Relaxed structures from a DFT study of these cases:
- N on O's site with added H near the interface of amorphous Al2O3 on amorphous InGaZn4O7
- N on O's site near the interface of amorphous Al2O3 on amorphous InGaZn4O7

They can include metastable forms and reference structures, such as a clean host or a free molecule. Learned potentials proposed many of the starting structures, and made any amorphous part.

A periodic cell (Al52Ga11In11NO154Zn44, charge +2, net moment 1 μB), relaxed in r2SCAN:
273
Lattice="11 0 0 0 11 0 0 0 25.5228" pbc="T T T"
Al 3.64 1.356 0.026
Zn 3.591 4.41 0.048
Zn 0.575 1.356 0.154
O 5.596 3.984 0.154
Zn 2.279 6.931 0.32
O 8.536 7.643 0.306
Al 10.654 4.608 0.351
Zn 10.53 7.913 0.444
Zn 5.075 8.64 0.379
Ga 6.677 0.493 0.523
In 7.358 5.718 0.506
O 7.011 9.712 0.611
O 3.198 8.822 0.781
Zn 8.633 2.379 1.371
O 2.991 5.602 1.448
O 6.008 7.167 1.42
O 4.002 1.908 1.679
O 10.443 1.638 1.795
O 7.784 4.108 2.03
O 6.918 1.426 2.109
O 0.837 7.602 2.111
O 10.78 4.553 2.169
In 7.713 8.446 2.178
In 5.728 3.217 2.279
Zn 4.452 6.524 2.398
Zn 1.362 5.727 2.605
Zn 2.354 8.889 2.605
Zn 10.732 10.937 2.664
O 9.56 9.437 2.873
Ga 3.095 0.983 3.013
O 1.705 10.718 2.966
Zn 0.353 2.778 3.173
O 4.883 4.873 3.324
O 8.483 6.898 3.389
In 9.013 4.824 3.626
Zn 10.508 7.787 3.565
O 3.823 7.949 3.592
O 6.992 9.699 3.676
O 4.434 0.024 3.817
Zn 6.364 0.667 3.845
O 2.194 2.443 3.797
O 5.536 2.516 4.416
Zn 5.277 9.018 4.421
O 2.033 5.463 4.453
Ga 8.736 10.125 4.55
O 10.364 0.248 4.697
O 10.242 3.362 4.725
In 3.487 3.836 4.671
Zn 5.774 5.748 4.823
O 1.047 8.48 4.8
Zn 1.149 10.441 4.992
O 10.182 6.314 5.089
Zn 2.68 7.307 5.058
O 7.586 4.967 5.202
O 7.763 0.529 5.389
Ga 8.187 6.992 5.435
O 6.337 7.435 5.468
Zn 4.378 0.611 5.689
O 9.051 8.722 5.714
In 0.459 4.82 5.768
Zn 9.498 1.636 5.872
O 2.509 0.229 6.146
O 4.73 4.624 6.129
In 6.564 3.298 6.191
O 5.097 9.817 6.208
In 10.89 7.984 6.51
O 1.862 3.545 6.665
O 3.365 7.712 6.807
Zn 6.7 10.812 6.883
Zn 1.577 1.613 6.996
O 5.489 1.527 7.092
O 8.318 2.551 7.248
Zn 5.422 8.134 7.176
Zn 2.945 9.608 7.338
O 0.722 6.205 7.448
O 10.771 1.34 7.53
N 8.666 6.92 7.473
O 0.946 9.308 7.643
Zn 4.67 5.098 7.988
O 8.852 5.695 8.008
O 6.321 4.077 8.344
Zn 2.448 6.889 8.259
O 6.774 9.635 8.413
Zn 9.841 2.697 8.53
Ga 1.949 3.82 8.514
Zn 4.238 1.2 8.571
O 5.522 6.779 8.555
Zn 0.151 10.737 8.607
Zn 6.968 2.294 8.754
O 2.538 2.113 8.902
O 3.89 10.316 8.921
Zn 10.573 5.799 9.002
In 8.385 8.525 9.048
O 3.082 5.093 9.137
Zn 7.105 5.6 9.138
O 0.238 3.953 9.314
O 9.536 10.163 9.644
O 5.692 1.406 9.94
O 2.501 7.658 9.976
O 8.613 2.186 10.061
Zn 5.726 10.258 10.058
O 1.193 10.953 10.255
O 7.544 7.068 10.358
O 10.484 7.107 10.356
Zn 5.429 7.358 10.377
Ga 8.613 0.406 10.749
In 2.876 9.623 10.68
In 2.137 1.682 10.997
Ga 1.149 7.27 11.133
Zn 3.462 5.109 11.224
O 4.812 8.909 11.29
O 7.206 10.461 11.324
Ga 5.345 2.439 11.409
Ga 8.315 3.444 11.43
O 6.559 3.888 11.36
Zn 0.356 4.371 11.391
Zn 10.799 9.986 11.396
O 3.671 3.186 11.501
O 9.481 4.83 11.627
Zn 8.934 7.016 11.738
O 3.495 0.327 11.822
O 4.938 6.163 11.916
O 1.668 5.705 12.039
O 9.84 0.501 12.087
O 1.21 8.841 12.061
O 0.72 2.666 12.16
O 9.386 8.722 12.61
Zn 6.41 5.313 12.805
O 8.402 2.495 13.017
Zn 4.736 7.861 13.002
Zn 7.715 9.651 13.003
O 5.595 1.611 13.145
Ga 10.208 1.96 13.177
Al 4.097 0.498 13.441
O 8.021 6.244 13.527
Zn 9.672 5.282 13.709
Zn 10.986 8.606 13.685
O 2.986 7.502 13.843
Al 1.968 6.044 14.016
Zn 4.292 3.24 14.104
O 0.161 6.661 14.132
O 6.383 8.345 14.074
Ga 7.014 2.346 14.22
Zn 1.591 2.66 14.162
O 2.712 4.404 14.206
O 3.188 1.625 14.334
O 10.468 3.702 14.336
O 6.18 4.064 14.335
O 4.222 9.939 14.335
O 0.23 1.208 14.427
O 7.19 10.694 14.597
O 1.225 9.59 14.85
Al 7.599 7.311 14.938
Al 2.843 8.872 14.941
Al 5.793 9.764 15.255
Al 0.357 10.963 15.582
O 7.768 1.878 15.827
O 9.115 7.784 15.79
O 1.718 5.983 15.902
Al 8.109 0.169 16.013
O 4.303 5.698 15.984
Al 0.084 6.731 15.988
O 9.688 10.394 15.952
Al 10.718 3.757 16.078
Al 2.901 4.464 16.126
Al 5.867 4.784 16.064
O 1.455 3.241 16.23
O 4.591 3.245 16.158
O 6.796 6.382 16.171
O 10.056 5.393 16.526
O 5.316 0.149 16.554
O 3.178 8.37 16.587
O 6.433 8.909 16.68
O 7.359 4.16 16.998
Al 9.72 8.944 16.982
O 0.87 0.52 17.084
Al 4.822 1.779 17.116
O 0.32 8.171 17.066
O 9.822 2.864 17.239
Al 3.531 6.499 17.42
Al 1.594 1.988 17.519
Al 8.551 5.338 17.54
Al 7.93 2.535 17.563
O 7.722 0.015 17.755
Al 6.429 7.451 17.771
Al 1.908 8.633 17.833
O 3.263 1.525 17.929
O 3.019 4.745 17.898
Al 6.072 10.243 17.984
O 6.143 2.326 18.224
O 5.051 6.511 18.408
O 7.798 6.602 18.529
O 2.431 7.19 18.634
O 9.463 9.424 18.672
O 2.21 10.024 18.837
O 1.078 2.939 18.91
O 5.935 8.8 19.045
O 8.774 1.903 19.116
Al 10.192 3.063 19.107
O 9.176 4.573 19.094
Al 3.312 0.338 19.249
O 5.072 0.118 19.331
Al 8.93 0.138 19.26
Al 2.483 4.183 19.452
Al 5.719 3.103 19.732
O 3.913 3.117 20.076
O 6.455 4.694 20.064
O 1.13 5.281 20.077
Al 8.183 5.622 20.146
Al 5.194 5.936 20.077
O 0.716 8.4 20.148
Al 9.989 8.511 20.076
O 10.668 0.235 20.272
Al 2.014 6.955 20.337
Al 1.181 10.131 20.425
O 9.302 7.009 20.467
O 3.568 5.596 20.631
Al 5.012 8.662 20.556
O 7.742 10.792 20.576
O 2.437 0.426 20.798
Al 6.091 0.347 20.866
O 10.531 3.009 20.953
O 3.285 8.356 20.976
O 5.856 2.064 21.154
O 5.85 7.181 21.173
Al 0.577 4.336 21.427
Al 10.741 1.407 21.685
O 9.516 9.18 21.673
O 5.293 9.981 21.672
Al 4.18 2.629 21.828
O 8.392 5.527 22.017
O 2.2 3.741 22.057
O 1.82 6.64 22.141
Al 9.022 7.281 22.2
Al 8.383 10.457 22.256
O 0.949 10.06 22.375
O 9.239 1.09 22.547
Al 3.282 5.352 22.498
Al 2.342 0.314 22.597
Al 2.952 8.087 22.745
O 3.941 1.153 22.799
O 4.686 4.077 22.78
O 6.832 0.315 23.011
O 1.057 1.613 22.975
O 10.807 4.791 22.975
Al 5.952 7.247 23.049
O 4.194 6.853 23.15
O 7.639 7.905 23.051
Al 8.976 4.55 23.317
O 10.421 7.482 23.299
O 7.556 3.359 23.368
Al 10.607 9.303 23.386
Al 5.073 10.566 23.398
Al 7.901 1.644 23.55
O 3.259 9.846 23.504
Al 0.811 6.356 23.658
Al 1.652 3.287 23.793
Al 6.029 4.188 23.907
O 8.949 9.908 23.941
O 2.291 5.11 24.096
O 6.489 5.859 24.096
O 5.763 8.863 24.112
O 1.918 7.876 24.224
Al 7.705 8.836 24.609
O 3.047 2.763 24.77
Al 2.118 9.573 25.018
O 5.073 0.411 25.104
O 0.417 3.202 25.14
O 9.049 4.729 25.106
O 0.291 9.549 25.109
O 8.032 1.482 25.277
O 0.343 6.156 25.436
O 2.193 0.329 25.515

A periodic cell (Al52Ga11In11NO154Zn44, charge +1), relaxed in r2SCAN:
273
Lattice="11 0 0 0 11 0 0 0 25.5228" pbc="T T T"
Al 3.634 1.359 0.031
Zn 3.568 4.426 0.06
Zn 0.569 1.37 0.153
O 5.579 3.989 0.155
O 8.523 7.64 0.294
Al 10.648 4.612 0.358
Zn 2.221 6.967 0.374
Zn 5.062 8.635 0.374
Ga 6.67 0.492 0.53
In 7.354 5.719 0.525
Zn 10.51 7.932 0.498
O 6.999 9.71 0.595
O 3.187 8.841 0.785
Zn 8.622 2.386 1.377
O 5.98 7.168 1.409
O 2.965 5.614 1.452
O 3.992 1.893 1.685
O 10.436 1.643 1.776
O 7.784 4.115 2.037
O 6.905 1.436 2.104
O 0.827 7.61 2.133
O 10.781 4.543 2.167
In 7.696 8.441 2.171
In 5.721 3.229 2.277
Zn 4.425 6.537 2.409
Zn 1.337 5.728 2.641
Zn 2.348 8.895 2.62
Zn 10.743 10.933 2.63
O 9.553 9.447 2.784
Ga 3.08 0.986 3.033
O 1.697 10.711 2.972
Zn 0.339 2.764 3.179
O 4.868 4.882 3.307
O 8.436 6.894 3.372
Zn 10.468 7.819 3.622
O 3.803 7.961 3.606
O 6.967 9.746 3.615
In 9.017 4.842 3.651
O 2.186 2.449 3.797
O 4.412 0.037 3.851
Zn 6.323 0.707 3.857
O 5.537 2.556 4.395
Zn 5.293 9.019 4.4
O 2.054 5.45 4.457
Ga 8.71 10.168 4.471
O 10.35 0.264 4.646
O 10.233 3.324 4.73
In 3.498 3.824 4.687
Zn 5.789 5.731 4.795
O 0.994 8.445 4.871
O 10.208 6.229 4.984
Zn 1.08 10.395 5.018
Zn 2.635 7.308 5.068
O 7.582 4.968 5.224
O 7.758 0.569 5.346
O 6.317 7.433 5.421
Ga 8.174 7.022 5.474
O 9.082 8.73 5.526
Zn 4.33 0.526 5.742
In 0.472 4.784 5.76
Zn 9.495 1.648 5.852
O 4.732 4.646 6.133
O 2.459 0.169 6.166
In 6.555 3.303 6.203
O 5.191 9.804 6.199
O 1.888 3.501 6.647
In 10.803 7.893 6.596
O 3.343 7.736 6.808
Zn 6.73 10.873 6.874
Zn 1.575 1.588 7.022
O 5.444 1.54 7.059
Zn 5.346 8.097 7.101
O 8.304 2.527 7.257
O 0.821 6.105 7.443
N 8.866 7.079 7.392
Zn 2.828 9.581 7.409
O 10.756 1.322 7.526
O 0.881 9.262 7.684
Zn 4.7 5.096 8.008
O 8.922 5.73 7.998
O 6.327 4.075 8.346
Zn 2.473 6.86 8.267
Zn 9.839 2.701 8.523
Ga 1.958 3.828 8.492
O 5.563 6.809 8.51
O 6.863 9.884 8.501
Zn 4.236 1.187 8.562
Zn 0.113 10.723 8.616
Zn 6.97 2.298 8.776
O 2.545 2.116 8.903
Zn 7.22 5.661 8.949
In 8.342 8.538 8.916
O 3.874 10.307 8.905
Zn 10.58 5.779 8.964
O 3.115 5.07 9.15
O 0.264 3.916 9.326
O 9.536 10.11 9.687
O 5.668 1.418 9.939
O 2.546 7.644 9.98
O 8.618 2.168 10.062
Zn 5.752 10.295 10.107
O 1.206 10.943 10.244
O 7.564 7.113 10.312
O 10.555 7.017 10.4
Zn 5.503 7.35 10.361
In 2.896 9.62 10.674
Ga 8.62 0.382 10.751
In 2.132 1.679 10.986
Ga 1.203 7.246 11.145
Zn 3.494 5.095 11.221
O 4.841 8.905 11.272
Ga 5.34 2.42 11.427
Ga 8.316 3.42 11.43
O 6.558 3.849 11.399
Zn 0.362 4.379 11.368
Zn 10.808 9.951 11.372
O 7.177 10.575 11.43
O 3.671 3.175 11.542
O 9.48 4.801 11.636
Zn 8.957 7.032 11.674
O 3.497 0.325 11.831
O 4.965 6.165 11.902
O 9.88 0.493 12.068
O 1.707 5.684 12.064
O 1.236 8.831 12.059
O 0.735 2.675 12.169
O 9.397 8.712 12.617
Zn 6.432 5.305 12.794
O 8.416 2.474 13.027
Zn 4.752 7.859 12.98
Zn 7.739 9.651 13.016
O 5.58 1.614 13.18
Ga 10.222 1.948 13.161
Al 4.085 0.498 13.455
O 8.03 6.247 13.517
Zn 9.685 5.286 13.675
Zn 0.005 8.599 13.673
O 3.008 7.497 13.848
Al 1.989 6.037 14.015
Zn 4.295 3.226 14.095
O 0.182 6.66 14.142
O 6.386 8.342 14.079
Ga 7.024 2.347 14.222
Zn 1.588 2.672 14.153
O 2.728 4.4 14.227
O 10.481 3.719 14.339
O 6.191 4.064 14.342
O 4.226 9.937 14.341
O 0.22 1.222 14.446
O 3.171 1.614 14.357
O 7.201 10.684 14.618
O 1.234 9.591 14.849
Al 7.608 7.303 14.926
Al 2.853 8.868 14.94
Al 5.799 9.758 15.254
Al 0.366 10.964 15.582
O 7.767 1.878 15.838
O 9.109 7.79 15.794
O 1.743 5.99 15.917
Al 8.118 0.171 16.023
O 4.316 5.697 15.995
Al 0.105 6.726 15.991
O 9.698 10.399 15.964
Al 10.721 3.762 16.077
Al 2.918 4.453 16.132
Al 5.876 4.784 16.059
O 1.458 3.247 16.239
O 4.59 3.243 16.159
O 6.813 6.38 16.174
O 10.068 5.4 16.541
O 5.313 0.15 16.559
O 3.179 8.372 16.59
O 6.408 8.904 16.689
O 7.361 4.163 17.003
Al 9.725 8.942 16.98
O 0.881 0.517 17.087
Al 4.822 1.778 17.116
O 0.324 8.171 17.066
O 9.826 2.869 17.24
Al 3.522 6.498 17.415
Al 1.595 1.99 17.52
Al 8.549 5.349 17.535
Al 7.933 2.543 17.564
O 7.72 0.002 17.76
Al 6.424 7.45 17.773
Al 1.911 8.636 17.834
O 3.264 1.529 17.936
O 3.026 4.742 17.907
Al 6.065 10.241 17.986
O 6.144 2.326 18.226
O 5.042 6.519 18.412
O 7.791 6.603 18.537
O 2.426 7.191 18.636
O 9.468 9.421 18.673
O 2.211 10.023 18.844
O 1.078 2.937 18.915
O 8.776 1.899 19.111
Al 10.191 3.066 19.105
O 9.169 4.573 19.093
O 5.938 8.802 19.056
O 5.069 0.12 19.336
Al 8.927 0.134 19.259
Al 3.309 0.34 19.254
Al 2.481 4.184 19.46
Al 5.715 3.102 19.733
O 3.91 3.114 20.082
O 6.447 4.693 20.062
O 1.123 5.283 20.078
Al 8.178 5.621 20.146
Al 5.186 5.936 20.077
Al 9.989 8.508 20.078
O 0.715 8.401 20.155
O 10.665 0.237 20.274
Al 2.011 6.956 20.34
Al 1.177 10.133 20.431
O 9.306 7.003 20.467
O 3.561 5.594 20.632
Al 5.01 8.66 20.561
O 7.741 10.795 20.576
O 2.433 0.424 20.803
Al 6.09 0.346 20.871
O 10.526 3.012 20.951
O 3.284 8.353 20.981
O 5.857 2.065 21.155
O 5.845 7.177 21.175
Al 0.567 4.343 21.43
Al 10.736 1.412 21.687
O 9.508 9.18 21.668
O 5.287 9.982 21.673
Al 4.183 2.629 21.831
O 8.381 5.529 22.016
O 2.191 3.745 22.054
O 1.815 6.641 22.144
Al 9.019 7.282 22.199
Al 8.382 10.459 22.257
O 0.94 10.065 22.381
O 9.234 1.094 22.547
Al 3.273 5.351 22.502
Al 2.336 0.317 22.604
O 3.937 1.155 22.798
O 4.681 4.078 22.782
Al 2.95 8.082 22.753
O 6.827 0.316 23.006
O 1.052 1.619 22.972
O 10.793 4.8 22.971
O 7.633 7.91 23.044
O 4.191 6.845 23.149
Al 5.949 7.243 23.052
Al 8.964 4.557 23.324
O 10.419 7.484 23.291
O 7.545 3.361 23.369
Al 10.603 9.299 23.396
Al 5.067 10.563 23.401
O 3.253 9.845 23.501
Al 7.894 1.646 23.553
Al 0.807 6.361 23.668
Al 1.651 3.292 23.794
Al 6.02 4.192 23.917
O 8.945 9.908 23.939
O 2.276 5.109 24.093
O 6.492 5.86 24.1
O 5.75 8.859 24.104
O 1.919 7.873 24.232
Al 7.699 8.835 24.607
O 3.046 2.771 24.774
Al 2.11 9.576 25.018
O 5.066 0.414 25.1
O 0.411 3.213 25.13
O 9.042 4.728 25.11
O 0.285 9.542 25.115
O 8.024 1.481 25.277
O 0.322 6.169 25.441
O 2.181 0.338 25.488

A periodic cell (Al52Ga11In11NO154Zn44, charge +2, net moment 1 μB), relaxed in r2SCAN:
273
Lattice="11 0 0 0 11 0 0 0 25.5228" pbc="T T T"
O 2.173 0.312 0.005
Al 3.617 1.341 0.041
Zn 3.57 4.398 0.038
Zn 0.548 1.326 0.174
O 5.575 3.975 0.158
Al 10.643 4.586 0.337
Zn 2.254 6.934 0.343
O 8.518 7.639 0.271
Zn 10.513 7.901 0.43
Zn 5.054 8.614 0.367
Ga 6.651 0.492 0.504
In 7.347 5.707 0.517
O 6.994 9.714 0.582
O 3.184 8.812 0.785
Zn 8.625 2.343 1.371
O 2.986 5.589 1.444
O 5.991 7.157 1.418
O 3.98 1.889 1.691
O 10.428 1.599 1.819
O 7.759 4.064 2.023
O 6.893 1.417 2.099
O 0.836 7.588 2.096
In 7.715 8.464 2.127
O 10.781 4.522 2.154
In 5.686 3.193 2.284
Zn 4.447 6.495 2.406
Zn 1.356 5.711 2.596
Zn 2.348 8.88 2.619
Zn 10.766 10.919 2.751
O 9.55 9.426 2.866
Ga 3.079 0.946 3.037
O 1.704 10.68 3.029
Zn 0.372 2.756 3.155
O 8.486 6.833 3.232
O 4.854 4.835 3.351
In 9.029 4.75 3.587
Zn 10.525 7.791 3.567
O 3.803 7.914 3.603
O 6.976 9.649 3.664
Zn 6.384 0.613 3.803
O 2.195 2.438 3.783
O 4.464 10.98 3.754
O 2.006 5.454 4.444
Zn 5.213 9.049 4.4
O 5.471 2.452 4.483
Ga 8.711 10.086 4.55
O 10.254 3.325 4.712
In 3.443 3.826 4.721
O 10.352 0.174 4.76
O 0.99 8.399 4.824
Zn 5.702 5.748 4.857
O 7.557 4.971 5.13
O 10.074 6.253 5.085
Ga 8.153 6.971 5.143
Zn 2.643 7.295 5.08
Zn 1.115 10.361 5.217
O 7.754 0.514 5.37
O 6.353 7.413 5.47
Zn 4.474 0.752 5.61
O 8.978 8.607 5.621
In 0.435 4.824 5.755
Zn 9.518 1.62 5.873
O 2.621 0.36 6.071
In 6.584 3.32 6.189
O 4.724 4.609 6.167
O 5.08 9.876 6.183
O 1.892 3.576 6.639
In 10.831 7.992 6.59
O 3.416 7.761 6.782
Zn 6.7 10.841 6.882
Zn 1.611 1.645 6.963
O 5.561 1.573 7.158
O 8.352 2.585 7.224
Zn 5.493 8.194 7.177
Zn 3.076 9.695 7.236
O 0.979 9.571 7.319
O 0.846 6.189 7.398
O 10.812 1.417 7.516
Zn 4.738 5.097 8.035
O 8.881 6.169 7.979
N 9.237 7.499 8.028
Zn 2.564 6.893 8.232
O 6.432 4.155 8.335
O 6.681 9.655 8.395
Zn 9.857 2.745 8.52
Ga 1.961 3.869 8.49
Zn 4.243 1.255 8.567
O 5.535 6.824 8.556
Zn 0.208 10.784 8.568
Zn 6.97 2.337 8.753
O 2.554 2.168 8.911
Zn 10.664 5.882 8.927
O 3.864 10.38 8.915
Zn 7.214 5.762 9.006
O 3.126 5.104 9.153
O 0.246 4.005 9.291
In 8.203 8.769 9.458
O 9.616 10.297 9.628
O 2.463 7.714 9.923
O 5.724 1.407 9.974
Zn 5.654 10.311 10.046
O 8.615 2.229 10.064
O 1.2 10.984 10.251
Zn 5.414 7.331 10.405
O 10.574 6.94 10.487
O 7.489 7.054 10.483
In 2.87 9.653 10.663
Ga 8.666 0.476 10.751
In 2.134 1.715 10.997
O 7.356 10.252 11.139
Zn 3.478 5.086 11.248
Ga 1.222 7.266 11.18
O 4.805 8.928 11.278
Ga 5.341 2.432 11.44
Ga 8.283 3.466 11.447
O 6.527 3.884 11.397
Zn 0.341 4.429 11.37
Zn 10.829 10.027 11.409
O 3.673 3.178 11.543
O 9.465 4.813 11.691
O 3.499 0.347 11.817
Zn 8.982 6.936 11.758
O 4.915 6.173 11.949
O 0.695 2.698 12.14
O 1.722 5.695 12.075
O 1.241 8.867 12.063
O 9.808 0.488 12.157
O 9.414 8.697 12.574
Zn 6.41 5.334 12.811
O 8.388 2.483 13.015
Zn 4.726 7.882 13.003
Zn 7.756 9.629 12.989
O 5.616 1.563 13.146
Ga 10.208 1.99 13.194
Al 4.095 0.492 13.442
O 8.017 6.231 13.563
Zn -0.001 8.592 13.674
Zn 9.664 5.27 13.755
O 2.986 7.5 13.856
Al 1.983 6.033 14.03
Zn 4.292 3.242 14.111
O 0.169 6.65 14.144
O 6.387 8.343 14.061
Ga 7.009 2.345 14.224
Zn 1.598 2.655 14.164
O 2.706 4.387 14.229
O 3.2 1.624 14.34
O 6.165 4.054 14.336
O 4.222 9.93 14.329
O 0.258 1.199 14.406
O 10.455 3.681 14.36
O 7.208 10.675 14.571
O 1.224 9.583 14.851
Al 7.587 7.308 14.953
Al 2.842 8.869 14.95
Al 5.801 9.757 15.241
Al 0.359 10.961 15.573
O 7.763 1.866 15.824
O 9.102 7.782 15.796
O 1.726 5.976 15.921
O 9.691 10.39 15.94
Al 8.11 0.158 16
O 4.296 5.684 15.989
Al 0.094 6.721 15.998
Al 10.72 3.747 16.097
Al 2.903 4.443 16.142
Al 5.86 4.774 16.069
O 1.453 3.229 16.242
O 4.587 3.236 16.168
O 6.78 6.375 16.178
O 5.325 0.143 16.538
O 10.056 5.386 16.532
O 3.176 8.366 16.594
O 6.427 8.898 16.669
O 7.358 4.149 16.991
Al 9.72 8.942 16.976
O 0.86 0.513 17.081
Al 4.819 1.765 17.114
O 0.316 8.165 17.065
O 9.816 2.852 17.245
Al 3.517 6.486 17.42
Al 1.589 1.975 17.528
Al 8.545 5.329 17.543
Al 7.925 2.524 17.562
O 7.722 0 17.743
Al 6.417 7.441 17.771
Al 1.902 8.623 17.837
O 3.259 1.509 17.925
O 3.017 4.729 17.911
Al 6.07 10.232 17.974
O 6.141 2.314 18.221
O 5.037 6.503 18.409
O 7.785 6.589 18.531
O 2.418 7.177 18.634
O 9.459 9.414 18.667
O 2.203 10.015 18.835
O 1.071 2.924 18.918
O 5.927 8.791 19.038
O 8.763 1.89 19.117
Al 10.182 3.05 19.112
O 9.165 4.56 19.095
Al 3.307 0.326 19.248
O 5.068 0.109 19.319
Al 8.925 0.125 19.256
Al 2.477 4.172 19.467
Al 5.714 3.087 19.73
O 3.908 3.096 20.079
O 6.443 4.679 20.06
O 1.113 5.271 20.076
Al 8.17 5.609 20.146
Al 5.178 5.919 20.074
O 0.708 8.389 20.14
Al 9.981 8.495 20.068
O 10.659 0.227 20.266
Al 1.999 6.942 20.336
Al 1.171 10.121 20.421
O 9.298 6.991 20.462
Al 5 8.645 20.55
O 3.553 5.574 20.629
O 7.733 10.775 20.567
O 2.429 0.413 20.793
Al 6.083 0.33 20.858
O 10.516 2.999 20.954
O 3.275 8.338 20.975
O 5.856 2.048 21.151
O 5.835 7.164 21.166
Al 0.559 4.329 21.429
Al 10.73 1.397 21.681
O 9.509 9.167 21.663
O 5.278 9.969 21.662
Al 4.182 2.61 21.827
O 8.375 5.518 22.014
O 2.181 3.729 22.052
O 1.807 6.625 22.14
Al 9.013 7.27 22.194
Al 8.374 10.444 22.247
O 0.939 10.046 22.365
O 9.225 1.079 22.537
Al 3.265 5.332 22.498
Al 2.331 0.299 22.59
Al 2.941 8.068 22.745
O 3.933 1.135 22.788
O 4.673 4.059 22.782
O 6.819 0.298 23.007
O 1.047 1.596 22.967
O 10.786 4.781 22.976
Al 5.939 7.229 23.042
O 7.621 7.902 23.027
O 4.182 6.831 23.146
Al 8.956 4.543 23.319
O 10.41 7.469 23.295
O 7.539 3.348 23.367
Al 10.597 9.29 23.377
Al 5.055 10.555 23.39
Al 7.887 1.633 23.541
O 3.243 9.833 23.502
Al 0.801 6.342 23.66
Al 1.637 3.26 23.789
Al 6.014 4.178 23.914
O 8.94 9.898 23.927
O 2.272 5.087 24.092
O 6.484 5.848 24.097
O 5.744 8.846 24.102
O 1.911 7.857 24.227
Al 7.687 8.831 24.584
O 3.032 2.743 24.769
Al 2.105 9.559 25.019
O 5.048 0.404 25.095
O 0.396 3.171 25.134
O 9.032 4.719 25.108
O 0.279 9.535 25.096
O 8.018 1.469 25.269
O 0.327 6.139 25.434
